Relaxed structures from a DFT study of BuSH adsorbed on amorphous SiO2 with 2.1 OSiMe3 and 2.1 OH per nm²

They can include metastable forms and reference structures, such as a clean host or a free molecule. Learned potentials proposed many of the starting structures, and made any amorphous part.

A slab (C13H46O60SSi32), relaxed in r2SCAN+rVV10 with the first 34 atoms held:
152
Lattice="12.0481 0 0 -0.1842 12.0409 0 0 0 35" pbc="T T F"
H 6.495 8.504 5
H 1.397 2.37 5.221
H 5.891 4.253 5.189
H 11.44 11.547 5.236
O 0.269 11.591 5.618
O 0.771 2.226 5.933
O 8.161 3.645 6.092
H 10.633 4.226 6.212
Si 6.606 3.958 6.436
Si 6.571 8.685 6.449
Si 0.771 0.764 6.654
O 7.192 10.182 6.744
H 2.94 4.14 6.884
Si 9.444 3.98 7.027
O 5.941 2.668 7.147
O 7.549 7.546 7.092
O 5.076 8.57 7.086
O 2.237 0.405 7.21
O 6.488 5.182 7.481
O 9.145 0.083 7.704
O 11.695 0.874 7.784
O 9.067 5.368 7.81
O 3.884 10.753 7.875
O 9.703 2.679 7.951
Si 7.654 6.183 7.968
Si 7.948 10.878 8
Si 3.326 0.06 8.346
Si 10.2 1.178 8.301
Si 4.285 9.267 8.312
O 8.806 9.659 8.647
O 2.967 8.441 8.835
O 6.863 11.426 9.101
O 5.329 9.28 9.562
O 2.308 11.819 9.685
Si 3.017 4.298 8.33
O 3.036 5.895 8.451
O 4.474 1.16 8.66
Si 5.365 2.512 8.666
O 4.383 3.74 8.992
O 1.802 3.612 9.156
O 7.315 6.453 9.524
Si 2.855 7.017 9.567
O 6.539 2.612 9.795
O 10.339 1.1 9.906
Si 9.195 9.476 10.213
O 1.408 6.772 10.259
O 10.671 10.035 10.47
O 11.739 3.264 10.567
O 4.136 7.028 10.579
Si 1.307 3.324 10.676
O 9.007 7.969 10.732
Si 7.096 11.485 10.701
O 9.042 3.169 10.792
Si 10.458 2.357 10.938
Si 4.966 8.396 10.914
Si 7.606 2.433 11.005
Si 7.668 7.078 10.966
Si 2.006 0.303 11.132
O 7.943 0.853 11.075
O 8.16 10.348 11.106
O 1.984 1.935 11.213
O 0.313 11.849 11.352
O 6.405 7.968 11.522
O 1.708 4.583 11.648
Si 1.17 6.126 11.736
O 5.835 11.292 11.693
O 3.968 9.258 11.847
Si 11.406 10.632 11.778
O 7.973 5.972 12.084
O 11.708 6.142 12.328
O 0.246 9.391 12.306
O 2.75 11.631 12.26
O 10.723 1.831 12.433
O 7.082 2.772 12.502
O 1.935 7.212 12.689
O 10.317 11.256 12.829
Si 3.356 10.282 12.938
Si 1.137 8.495 13.324
H 7.904 10.195 13.255
Si 5.938 11.259 13.34
Si 10.284 0.707 13.502
Si 8.388 6.019 13.663
Si 7.337 1.855 13.837
H 4.344 3.238 13.786
O 9.714 6.954 13.818
O 7.15 10.317 13.843
O 6.188 0.726 13.883
O 8.742 1.053 13.881
H 5.201 4.779 13.906
Si 11.27 6.539 13.868
O 2.259 9.523 13.869
O 4.551 10.693 13.933
O 8.827 4.565 14.184
H 6.543 7.243 14.282
O 0.078 7.858 14.363
C 4.65 4.028 14.478
O 7.183 6.586 14.58
H 8.201 4.049 14.719
O 11.181 0.775 14.828
O 11.625 5.333 14.847
H 3.739 4.5 14.854
O 7.121 2.771 15.153
H 10.652 9.663 15.224
S 4.064 7.403 15.37
H 9.156 10.467 15.711
H 1.331 11.046 15.681
H 0.623 2.717 15.841
H 4.543 1.124 15.949
Si 5.684 3.321 15.853
H 6.013 9.528 15.893
H 4.848 6.529 16.022
C 10.201 10.299 15.987
H 1.957 3.847 16.084
H 3.532 9.522 16.206
Si 11.123 11.9 16.218
Si 11.84 4.956 16.445
C 0.986 3.531 16.473
C 0.888 11.603 16.509
H 1.618 0.502 16.613
C 4.163 8.73 16.613
C 4.814 1.897 16.67
H 9.754 3.64 16.653
H 6.736 5.409 16.683
H 7.184 11.543 16.845
H 1.449 6.738 16.869
C 5.571 9.244 16.851
H 10.201 9.733 16.924
H 3.895 2.249 17.148
C 6.227 4.554 17.133
H 9.485 5.333 17.07
C 10.186 4.5 17.168
C 0.501 6.437 17.326
H 11.871 7.292 17.277
H 6.2 8.44 17.251
H 9.506 1.086 17.381
H 5.439 1.444 17.442
H 1.045 11.02 17.421
H 1.139 3.144 17.484
H 3.697 8.38 17.537
H 4.815 11.152 17.479
C 10.544 0.829 17.611
H 5.373 4.921 17.709
H 11.084 1.757 17.802
H 6.917 4.079 17.835
C 5.584 10.441 17.799
C 6.937 11.138 17.83
H 7.735 10.443 18.105
H 10.269 4.256 18.23
H 0.684 6.213 18.38
H 10.544 0.242 18.533
H 6.953 11.963 18.546
H 5.302 10.117 18.807

A slab (C13H46O60SSi32), relaxed in r2SCAN+rVV10 with the first 34 atoms held:
152
Lattice="12.0481 0 0 -0.1842 12.0409 0 0 0 35" pbc="T T F"
H 6.495 8.504 5
H 1.397 2.37 5.221
H 5.891 4.253 5.189
H 11.44 11.547 5.236
O 0.269 11.591 5.618
O 0.771 2.226 5.933
O 8.161 3.645 6.092
H 10.633 4.226 6.212
Si 6.606 3.958 6.436
Si 6.571 8.685 6.449
Si 0.771 0.764 6.654
O 7.192 10.182 6.744
H 2.94 4.14 6.884
Si 9.444 3.98 7.027
O 5.941 2.668 7.147
O 7.549 7.546 7.092
O 5.076 8.57 7.086
O 2.237 0.405 7.21
O 6.488 5.182 7.481
O 9.145 0.083 7.704
O 11.695 0.874 7.784
O 9.067 5.368 7.81
O 3.884 10.753 7.875
O 9.703 2.679 7.951
Si 7.654 6.183 7.968
Si 7.948 10.878 8
Si 3.326 0.06 8.346
Si 10.2 1.178 8.301
Si 4.285 9.267 8.312
O 8.806 9.659 8.647
O 2.967 8.441 8.835
O 6.863 11.426 9.101
O 5.329 9.28 9.562
O 2.308 11.819 9.685
Si 3.015 4.297 8.331
O 3.019 5.894 8.453
O 4.472 1.162 8.66
Si 5.364 2.514 8.666
O 4.385 3.745 8.99
O 1.806 3.601 9.159
O 7.319 6.437 9.528
Si 2.848 7.017 9.571
O 6.536 2.61 9.799
O 10.342 1.096 9.907
Si 9.206 9.476 10.212
O 1.405 6.774 10.272
O 10.681 10.03 10.487
O 11.739 3.262 10.564
O 4.138 7.022 10.572
Si 1.307 3.32 10.678
O 9.012 7.965 10.716
Si 7.104 11.478 10.7
O 9.043 3.167 10.784
Si 10.458 2.356 10.934
Si 4.967 8.391 10.906
Si 7.608 2.43 11.004
Si 7.669 7.081 10.962
Si 2.016 0.295 11.14
O 7.941 0.849 11.078
O 8.177 10.353 11.104
O 1.977 1.927 11.218
O 0.333 11.82 11.389
O 6.412 7.987 11.499
O 1.705 4.579 11.649
O 5.85 11.269 11.7
Si 1.169 6.124 11.75
O 3.967 9.245 11.844
Si 11.407 10.615 11.809
O 7.967 6.014 12.121
O 2.786 11.636 12.258
O 10.717 1.837 12.433
O 11.713 6.136 12.356
O 0.213 9.362 12.36
O 7.102 2.771 12.507
O 1.949 7.207 12.695
O 10.313 11.264 12.847
Si 3.365 10.275 12.934
Si 5.954 11.225 13.343
Si 1.149 8.475 13.356
H 7.988 10.29 13.357
Si 10.294 0.721 13.517
H 4.438 3.354 13.59
Si 8.298 6.288 13.706
Si 7.336 1.853 13.846
H 5.21 4.923 13.84
O 9.721 7.076 13.792
O 7.151 10.239 13.838
O 6.22 0.689 13.885
O 8.753 1.066 13.909
Si 11.243 6.554 13.884
O 2.262 9.531 13.86
O 4.573 10.648 13.933
H 7.065 8.122 14.17
C 4.659 4.121 14.338
O 7.132 7.184 14.394
O 0.114 7.817 14.405
O 8.537 4.919 14.482
H 7.895 4.234 14.726
H 3.703 4.532 14.673
O 11.201 0.805 14.832
O 11.469 5.322 14.869
H 4.465 7.218 15.019
O 7.064 2.798 15.124
H 10.743 9.679 15.187
H 1.459 11.177 15.529
H 4.409 1.242 15.819
Si 5.613 3.403 15.767
H 9.277 10.461 15.791
H 0.861 2.921 15.901
H 5.689 9.124 15.939
S 3.524 7.078 15.971
C 10.341 10.298 15.99
H 3.225 9.458 16.156
Si 11.242 11.914 16.2
H 1.95 4.266 16.28
C 1.026 11.677 16.397
H 1.719 0.595 16.523
H 9.754 3.357 16.514
Si 11.646 4.959 16.479
H 7.105 11.155 16.507
C 4.673 2.008 16.551
C 1.024 3.766 16.575
H 6.626 5.519 16.56
C 3.754 8.71 16.747
C 5.208 9.109 16.921
H 10.408 9.715 16.913
H 3.747 2.39 16.988
C 6.148 4.654 17.026
H 0.848 7.027 17.026
H 4.678 11.185 17.026
C 10.062 4.219 17.108
H 9.26 4.957 17.056
H 5.25 1.534 17.348
H 11.171 7.225 17.344
H 1.248 11.064 17.275
C -0.039 6.527 17.419
H 9.659 0.998 17.52
H 5.739 8.357 17.514
C 6.762 11.018 17.536
H 1.162 3.377 17.587
H 5.285 5.023 17.583
C 5.333 10.489 17.56
C 10.72 0.775 17.663
H 6.853 4.202 17.729
H 3.249 8.632 17.715
H 11.239 1.716 17.849
H 7.451 10.322 18.021
H 6.846 11.979 18.048
H 10.166 3.9 18.148
H 0.122 6.314 18.479
H 10.812 0.156 18.559
H 4.965 10.449 18.591

A slab (C13H46O60SSi32), relaxed in r2SCAN+rVV10 with the first 34 atoms held:
152
Lattice="12.0481 0 0 -0.1842 12.0409 0 0 0 35" pbc="T T F"
H 6.495 8.504 5
H 1.397 2.37 5.221
H 5.891 4.253 5.189
H 11.44 11.547 5.236
O 0.269 11.591 5.618
O 0.771 2.226 5.933
O 8.161 3.645 6.092
H 10.633 4.226 6.212
Si 6.606 3.958 6.436
Si 6.571 8.685 6.449
Si 0.771 0.764 6.654
O 7.192 10.182 6.744
H 2.94 4.14 6.884
Si 9.444 3.98 7.027
O 5.941 2.668 7.147
O 7.549 7.546 7.092
O 5.076 8.57 7.086
O 2.237 0.405 7.21
O 6.488 5.182 7.481
O 9.145 0.083 7.704
O 11.695 0.874 7.784
O 9.067 5.368 7.81
O 3.884 10.753 7.875
O 9.703 2.679 7.951
Si 7.654 6.183 7.968
Si 7.948 10.878 8
Si 3.326 0.06 8.346
Si 10.2 1.178 8.301
Si 4.285 9.267 8.312
O 8.806 9.659 8.647
O 2.967 8.441 8.835
O 6.863 11.426 9.101
O 5.329 9.28 9.562
O 2.308 11.819 9.685
Si 3.016 4.299 8.331
O 3.037 5.895 8.465
O 4.475 1.16 8.66
Si 5.367 2.513 8.668
O 4.379 3.739 8.991
O 1.798 3.62 9.162
O 7.305 6.464 9.517
Si 2.863 7.023 9.575
O 6.53 2.624 9.807
O 10.351 1.094 9.902
Si 9.176 9.464 10.217
O 1.421 6.791 10.28
O 10.666 9.995 10.445
O 11.728 3.277 10.566
O 4.132 7.044 10.597
Si 1.294 3.325 10.676
Si 7.097 11.5 10.704
O 9.048 3.163 10.768
O 8.995 7.96 10.755
Si 10.458 2.351 10.933
Si 4.976 8.405 10.926
O 7.96 0.865 11.043
Si 7.61 2.441 11.008
Si 7.664 7.052 10.973
Si 1.99 0.301 11.123
O 8.148 10.349 11.109
O 1.96 1.933 11.213
O 0.3 11.83 11.307
O 6.408 7.949 11.531
O 1.688 4.581 11.66
Si 1.169 6.129 11.74
Si 11.431 10.588 11.732
O 5.839 11.357 11.714
O 4.004 9.277 11.882
O 7.97 5.888 12.028
O 0.302 9.355 12.229
O 11.691 6.182 12.292
O 2.715 11.625 12.256
O 10.765 1.781 12.408
O 7.116 2.783 12.515
O 1.93 7.173 12.747
O 10.36 11.179 12.814
Si 3.346 10.301 12.957
Si 1.14 8.495 13.315
H 7.847 10.224 13.343
Si 10.303 0.639 13.448
Si 5.908 11.354 13.365
O 9.358 4.187 13.507
Si 8.569 5.611 13.514
O 8.749 0.935 13.765
Si 11.261 6.553 13.837
O 6.21 0.807 13.929
Si 7.429 1.881 13.855
O 9.67 6.787 13.857
O 2.249 9.523 13.877
O 7.056 10.33 13.884
O 4.509 10.802 13.944
H 10.123 4.127 14.093
O 0.017 7.898 14.331
H 5.864 8.512 14.294
H 6.635 6.204 14.515
O 7.413 5.609 14.623
S 5.028 7.509 14.628
O 11.171 0.725 14.797
O 11.665 5.324 14.797
H 1.927 3.323 15.01
H 4.345 3.017 15.096
O 7.437 2.721 15.208
H 5.001 4.653 15.186
H 10.23 9.746 15.358
H 0.428 2.553 15.523
H 2.481 6.271 15.597
C 1.203 3.26 15.826
C 4.817 3.745 15.762
H 8.831 10.727 15.813
H 1.04 10.74 15.91
C 9.851 10.457 16.098
Si 0.479 4.931 16.167
Si 10.954 11.95 16.249
C 5.191 7.692 16.434
Si 6.392 3.039 16.455
C 1.811 6.199 16.459
H 5.095 9.835 16.55
H 5.479 0.745 16.644
H 4.1 3.976 16.554
H 1.396 7.192 16.649
H 3.534 9.045 16.613
H 1.507 0.259 16.685
H 1.721 2.85 16.697
H 6.248 7.616 16.698
C 0.648 11.441 16.651
H 4.687 6.814 16.843
C 4.568 8.97 16.967
H 7.582 5.095 17.101
H 9.797 9.932 17.057
H 9.518 1.523 17.162
C 6.008 1.426 17.316
H 10.462 4.257 17.345
H 2.413 5.914 17.326
C 10.461 1.095 17.515
C 7.248 4.2 17.628
C 11.303 4.917 17.569
H 0.684 10.948 17.626
H 6.917 0.925 17.658
H 11.153 1.919 17.7
H 10.899 5.919 17.737
H 8.119 3.724 18.086
H 5.374 1.595 18.19
H 6.576 4.501 18.436
H 10.27 0.598 18.469
H 11.754 4.579 18.505
C 4.602 9.025 18.491
H 2.948 10.407 18.709
H 4.529 11.182 18.67
H 5.638 8.935 18.835
H 4.069 8.156 18.892
C 3.987 10.307 19.034
H 4.003 10.33 20.125

A slab (C13H46O60SSi32), relaxed in r2SCAN+rVV10 with the first 34 atoms held:
152
Lattice="12.0481 0 0 -0.1842 12.0409 0 0 0 35" pbc="T T F"
H 6.495 8.504 5
H 1.397 2.37 5.221
H 5.891 4.253 5.189
H 11.44 11.547 5.236
O 0.269 11.591 5.618
O 0.771 2.226 5.933
O 8.161 3.645 6.092
H 10.633 4.226 6.212
Si 6.606 3.958 6.436
Si 6.571 8.685 6.449
Si 0.771 0.764 6.654
O 7.192 10.182 6.744
H 2.94 4.14 6.884
Si 9.444 3.98 7.027
O 5.941 2.668 7.147
O 7.549 7.546 7.092
O 5.076 8.57 7.086
O 2.237 0.405 7.21
O 6.488 5.182 7.481
O 9.145 0.083 7.704
O 11.695 0.874 7.784
O 9.067 5.368 7.81
O 3.884 10.753 7.875
O 9.703 2.679 7.951
Si 7.654 6.183 7.968
Si 7.948 10.878 8
Si 3.326 0.06 8.346
Si 10.2 1.178 8.301
Si 4.285 9.267 8.312
O 8.806 9.659 8.647
O 2.967 8.441 8.835
O 6.863 11.426 9.101
O 5.329 9.28 9.562
O 2.308 11.819 9.685
Si 3.016 4.293 8.33
O 3.019 5.889 8.45
O 4.47 1.163 8.661
Si 5.363 2.513 8.663
O 4.386 3.745 8.991
O 1.811 3.586 9.157
O 7.322 6.417 9.535
Si 2.851 7.015 9.565
O 6.541 2.615 9.786
O 10.34 1.093 9.908
Si 9.202 9.476 10.217
O 1.405 6.767 10.262
O 10.675 10.023 10.528
O 11.745 3.254 10.567
O 4.138 7.021 10.568
Si 1.313 3.306 10.677
O 9.016 7.956 10.701
Si 7.106 11.473 10.708
O 9.048 3.169 10.773
Si 10.46 2.353 10.933
Si 4.969 8.391 10.906
Si 7.611 2.438 10.988
Si 7.671 7.083 10.961
Si 2.003 0.279 11.136
O 7.925 0.857 11.091
O 8.176 10.353 11.09
O 1.974 1.913 11.227
O 0.323 11.808 11.39
O 6.415 7.992 11.486
O 1.722 4.569 11.641
Si 1.181 6.112 11.737
O 5.848 11.266 11.71
Si 11.392 10.617 11.849
O 3.979 9.233 11.864
O 7.956 6.051 12.163
O 2.761 11.598 12.244
O 11.725 6.105 12.345
O 10.706 1.843 12.437
O 0.196 9.362 12.417
O 7.099 2.818 12.483
O 1.96 7.198 12.679
Si 3.362 10.259 12.947
O 10.349 11.292 12.914
Si 1.154 8.454 13.365
Si 5.94 11.275 13.35
Si 10.277 0.75 13.546
Si 8.274 6.458 13.723
Si 7.321 1.909 13.824
H 4.693 4.397 13.791
O 9.755 7.132 13.766
O 7.181 10.351 13.822
O 6.197 0.751 13.882
O 8.738 1.133 13.922
H 4.088 2.738 13.894
Si 11.24 6.523 13.862
O 2.282 9.487 13.886
O 4.549 10.706 13.933
H 7.16 8.41 13.96
H 1.983 0.368 14.273
O 7.195 7.508 14.319
O 0.175 7.721 14.423
C 4.321 3.632 14.479
H 7.777 4.402 14.695
O 8.361 5.174 14.67
H 7.61 10.597 14.672
O 11.357 5.26 14.839
O 11.127 0.902 14.893
H 3.385 4.004 14.905
O 7.03 2.879 15.087
H 11.342 10.011 15.113
C 1.866 0.63 15.325
H 2.067 1.7 15.415
Si 5.562 3.288 15.82
H 2.636 0.093 15.885
Si 0.163 0.22 15.949
H 4.124 7.632 15.911
H 6.089 9.204 15.901
C 11.72 10.427 16.047
H 6.155 5.665 16.212
H 4.952 0.947 16.313
H 10.244 2.813 16.273
H 0.585 9.885 16.307
Si 11.253 5.071 16.488
H 1.325 3.8 16.565
H 3.184 8.93 16.638
H 7.407 0.14 16.712
H 9.054 4.027 16.742
S 8.148 11.204 16.729
C 5.884 4.81 16.835
H 1.61 5.528 16.777
H 10.976 10.209 16.817
H 5.237 10.475 16.76
C 5.062 1.859 16.903
C 10.079 3.693 16.898
H 9.643 6.904 16.856
C 3.832 8.08 16.865
C 5.856 9.582 16.898
H 11.3 7.505 17.018
C 0.947 4.703 17.051
C 10.639 6.665 17.241
H 4.103 2.058 17.389
H 4.979 5.073 17.39
H 3.245 7.345 17.419
C 11.979 0.94 17.648
H 6.687 4.65 17.558
C 7.143 9.955 17.61
H 5.801 1.686 17.69
H 0.189 1.997 17.704
C 5.061 8.519 17.65
H 7.809 9.091 17.687
H 5.706 7.654 17.836
H 10.19 3.39 17.942
H 10.951 0.816 17.995
H 1.013 4.558 18.132
H 0.583 0.399 18.341
H 10.561 6.572 18.328
H 4.764 8.905 18.632
H 6.959 10.32 18.622

A slab (C9H36O60Si32), relaxed in r2SCAN+rVV10 with the first 34 atoms held:
137
Lattice="12.0481 0 0 -0.1842 12.0409 0 0 0 31" pbc="T T F"
H 6.495 8.504 5
H 1.397 2.37 5.221
H 5.891 4.253 5.189
H 11.44 11.547 5.236
O 0.269 11.591 5.618
O 0.771 2.226 5.933
O 8.161 3.645 6.092
H 10.633 4.226 6.212
Si 6.606 3.958 6.436
Si 6.571 8.685 6.449
Si 0.771 0.764 6.654
O 7.192 10.182 6.744
H 2.94 4.14 6.884
Si 9.444 3.98 7.027
O 5.941 2.668 7.147
O 7.549 7.546 7.092
O 5.076 8.57 7.086
O 2.237 0.405 7.21
O 6.488 5.182 7.481
O 9.145 0.083 7.704
O 11.695 0.874 7.784
O 9.067 5.368 7.81
O 3.884 10.753 7.875
O 9.703 2.679 7.951
Si 7.654 6.183 7.968
Si 7.948 10.878 8
Si 3.326 0.06 8.346
Si 10.2 1.178 8.301
Si 4.285 9.267 8.312
O 8.806 9.659 8.647
O 2.967 8.441 8.835
O 6.863 11.426 9.101
O 5.329 9.28 9.562
O 2.308 11.819 9.685
Si 3.016 4.296 8.332
O 3.022 5.893 8.454
O 4.473 1.162 8.66
Si 5.365 2.513 8.666
O 4.384 3.743 8.991
O 1.806 3.604 9.162
O 7.319 6.439 9.528
Si 2.856 7.017 9.57
O 6.538 2.612 9.797
O 10.338 1.093 9.907
Si 9.203 9.472 10.21
O 1.414 6.78 10.274
O 10.683 10.021 10.469
O 11.739 3.254 10.567
O 4.143 7.023 10.572
Si 1.307 3.317 10.681
O 9.011 7.963 10.72
Si 7.102 11.477 10.701
O 9.044 3.163 10.792
Si 10.458 2.349 10.938
Si 4.968 8.394 10.91
Si 7.606 2.429 11.005
Si 7.668 7.078 10.965
Si 2.011 0.294 11.138
O 7.938 0.849 11.079
O 8.178 10.352 11.103
O 1.983 1.928 11.221
O 0.32 11.836 11.365
O 6.413 7.985 11.505
O 1.696 4.58 11.654
Si 1.167 6.127 11.746
O 5.847 11.266 11.698
O 3.963 9.244 11.846
Si 11.409 10.619 11.783
O 7.967 6.004 12.118
O 11.701 6.163 12.324
O 0.244 9.378 12.322
O 2.76 11.62 12.263
O 10.721 1.825 12.435
O 7.094 2.771 12.506
O 1.942 7.195 12.713
O 10.308 11.247 12.823
Si 3.36 10.268 12.945
Si 1.143 8.486 13.338
H 7.962 10.251 13.33
Si 5.948 11.223 13.344
Si 10.284 0.697 13.503
Si 8.309 6.235 13.707
Si 7.333 1.845 13.838
H 4.27 3.377 13.75
O 9.716 7.053 13.797
O 7.141 10.237 13.838
O 6.211 0.691 13.879
O 8.745 1.052 13.891
H 5.234 4.854 13.886
Si 11.246 6.563 13.86
O 2.269 9.507 13.877
O 4.565 10.657 13.934
H 6.986 7.995 14.218
O 8.599 4.847 14.439
O 7.133 7.069 14.443
O 0.094 7.844 14.384
C 4.644 4.128 14.451
H 7.946 4.191 14.729
O 11.183 0.749 14.825
O 11.536 5.329 14.825
H 3.78 4.662 14.855
O 7.082 2.784 15.128
H 10.526 9.675 15.22
H 0.477 2.639 15.719
Si 5.649 3.368 15.821
H 1.879 3.702 15.83
H 9.067 10.513 15.765
H 1.277 10.955 15.762
H 4.45 1.204 15.895
C 10.116 10.312 16.005
Si 11.081 11.889 16.232
C 0.933 3.436 16.309
Si 11.856 4.913 16.396
H 1.58 0.447 16.629
C 4.766 1.948 16.629
H 6.665 5.496 16.562
C 0.83 11.556 16.557
H 9.716 3.722 16.734
H 1.595 6.601 16.737
H 10.128 9.733 16.933
H 3.874 2.307 17.149
C 6.197 4.641 17.054
C 10.244 4.532 17.241
H 9.59 5.407 17.224
C 0.662 6.338 17.242
H 1.162 3.041 17.303
H 0.034 7.231 17.254
H 9.467 1.12 17.351
H 5.402 1.449 17.363
H 0.962 11.011 17.495
C 10.498 0.851 17.598
H 5.339 5.014 17.619
H 11.048 1.774 17.784
H 6.911 4.22 17.766
H 10.397 4.243 18.284
H 0.902 6.082 18.277
H 10.478 0.277 18.528
